Relaxed structures: Cs2OsO2F4

In Cs2OsO2F4, one O atom in 8 was replaced by N or S. All runs used one cell of 36 atoms, in which the atoms and the lattice relaxed.

Cs2OsO2F4 (I4/mmm), relaxed in r2SCAN (VASP):
{"group": "I4/mmm", "cell": {"a": 6.548, "c": 8.701}, "sites": [["Cs", "4d", 0, 0.5, 0.25], ["F", "8h", 0.2153, 0.2153, 0], ["O", "4e", 0, 0, 0.2003], ["Os", "2a", 0, 0, 0]]}

Cs2OsO2F4 (I4/mmm), relaxed in PBEsol (VASP):
{"group": "I4/mmm", "cell": {"a": 6.494, "c": 8.689}, "sites": [["Cs", "4d", 0, 0.5, 0.25], ["F", "8h", 0.2166, 0.2166, 0], ["O", "4e", 0, 0, 0.2016], ["Os", "2a", 0, 0, 0]]}

N substituting for O in Cs2OsO2F4 (I4/mmm), 1 in 8, spin-polarized, relaxed in r2SCAN (VASP):
36
Lattice="6.5289 -6.5035 -0.0045 -6.529 -6.5036 0.0042 0.006 6.5033 -8.8471" pbc="T T T"
F -1.265 -5.051 -8.813
F -5.043 -1.349 -8.822
F -5.041 1.344 -8.821
F -1.266 5.05 -8.813
Os -6.438 -0.001 -8.746
O -0.012 0 -7.14
N -0.141 -6.505 -7.048
Cs -0.011 -3.209 -6.607
Cs -3.181 -0.003 -6.586
Cs 3.232 -0.002 -6.644
Cs -0.012 3.206 -6.607
O -3.272 -3.254 -6.184
O 3.256 -3.249 -6.189
F 1.847 -4.665 -4.453
F -4.682 -4.664 -4.443
F -1.865 -4.656 -4.432
F 4.665 -4.663 -4.45
Os -3.275 -3.251 -4.44
Os 3.254 -3.256 -4.445
F 4.664 -1.85 -4.438
F -4.683 -1.843 -4.449
F -1.864 -1.844 -4.445
F 1.846 -1.844 -4.448
O 3.248 -3.256 -2.703
O -3.281 -3.246 -2.698
Cs -3.265 -6.506 -2.273
Cs -0.011 -9.813 -2.246
Cs 3.335 -6.505 -2.203
Cs -0.011 -3.196 -2.246
O -0.015 -6.504 -1.779
O -0.152 0 -1.724
F -1.415 -7.914 -0.034
F 1.405 -7.914 -0.031
Os -0.004 -6.505 -0.04
F -1.415 -5.095 -0.034
F 1.405 -5.095 -0.031

N substituting for O in Cs2OsO2F4 (I4/mmm), 1 in 8, spin-polarized, relaxed in PBEsol (VASP):
36
Lattice="6.4706 -6.4416 -0.0062 -6.4708 -6.4418 0.0062 0.0086 6.4417 -8.8611" pbc="T T T"
F -1.25 -4.981 -8.842
F -4.972 -1.343 -8.843
Os -6.37 0 -8.771
F -4.974 1.344 -8.843
F -1.248 4.979 -8.842
N -0.159 -6.443 -7.071
O -0.005 -0.002 -7.135
Cs 3.217 -0.001 -6.652
Cs -0.014 -3.198 -6.615
Cs -3.157 -0.002 -6.591
Cs -0.014 3.197 -6.615
O -3.243 -3.23 -6.199
O 3.228 -3.213 -6.205
F 1.818 -4.628 -4.467
F 4.63 -4.628 -4.46
Os 3.222 -3.225 -4.452
F -4.653 -1.816 -4.461
F -1.841 -1.817 -4.454
F 1.82 -1.816 -4.452
F -4.652 -4.628 -4.446
F -1.841 -4.621 -4.429
Os -3.248 -3.22 -4.446
F 4.631 -1.824 -4.436
O -3.257 -3.211 -2.694
O 3.214 -3.232 -2.7
Cs -0.013 -9.73 -2.254
Cs -3.228 -6.443 -2.281
Cs -0.012 -3.155 -2.253
Cs 3.315 -6.443 -2.203
O -0.009 -6.443 -1.779
O -0.166 -0.001 -1.736
F -1.408 -7.846 -0.026
F 1.403 -7.846 -0.021
Os -0.001 -6.443 -0.03
F -1.408 -5.04 -0.026
F 1.402 -5.039 -0.021

S substituting for O in Cs2OsO2F4 (I4/mmm), 1 in 8, relaxed in r2SCAN (VASP):
{"group": "I4mm", "cell": {"a": 9.417, "c": 17.04}, "sites": [["Cs", "8c", 0.2395, 0.2395, 0.3773], ["Cs", "8c", 0.2454, 0.2454, 0.1254], ["F", "8d", 0, 0.2118, 0.5066], ["F", "8d", 0, 0.2131, 0.9952], ["F", "8d", 0, 0.2877, 0.2509], ["F", "8d", 0, 0.2883, 0.7508], ["O", "2a", 0, 0, 0.0937], ["O", "2a", 0, 0, 0.4048], ["O", "2a", 0, 0, 0.6093], ["O", "4b", 0, 0.5, 0.1487], ["O", "4b", 0, 0.5, 0.3531], ["Os", "2a", 0, 0, 0.5075], ["Os", "2a", 0, 0, 0.9907], ["Os", "4b", 0, 0.5, 0.2509], ["S", "2a", 0, 0, 0.8641]]}

S substituting for O in Cs2OsO2F4 (I4/mmm), 1 in 8, relaxed in PBEsol (VASP):
{"group": "I4mm", "cell": {"a": 9.32, "c": 17.06}, "sites": [["Cs", "8c", 0.2403, 0.2403, 0.3774], ["Cs", "8c", 0.2457, 0.2457, 0.1254], ["F", "8d", 0, 0.2135, 0.5059], ["F", "8d", 0, 0.2146, 0.9956], ["F", "8d", 0, 0.2861, 0.2509], ["F", "8d", 0, 0.2866, 0.7508], ["O", "2a", 0, 0, 0.0949], ["O", "2a", 0, 0, 0.4036], ["O", "2a", 0, 0, 0.6089], ["O", "4b", 0, 0.5, 0.1483], ["O", "4b", 0, 0.5, 0.3536], ["Os", "2a", 0, 0, 0.5066], ["Os", "2a", 0, 0, 0.9915], ["Os", "4b", 0, 0.5, 0.2509], ["S", "2a", 0, 0, 0.8648]]}
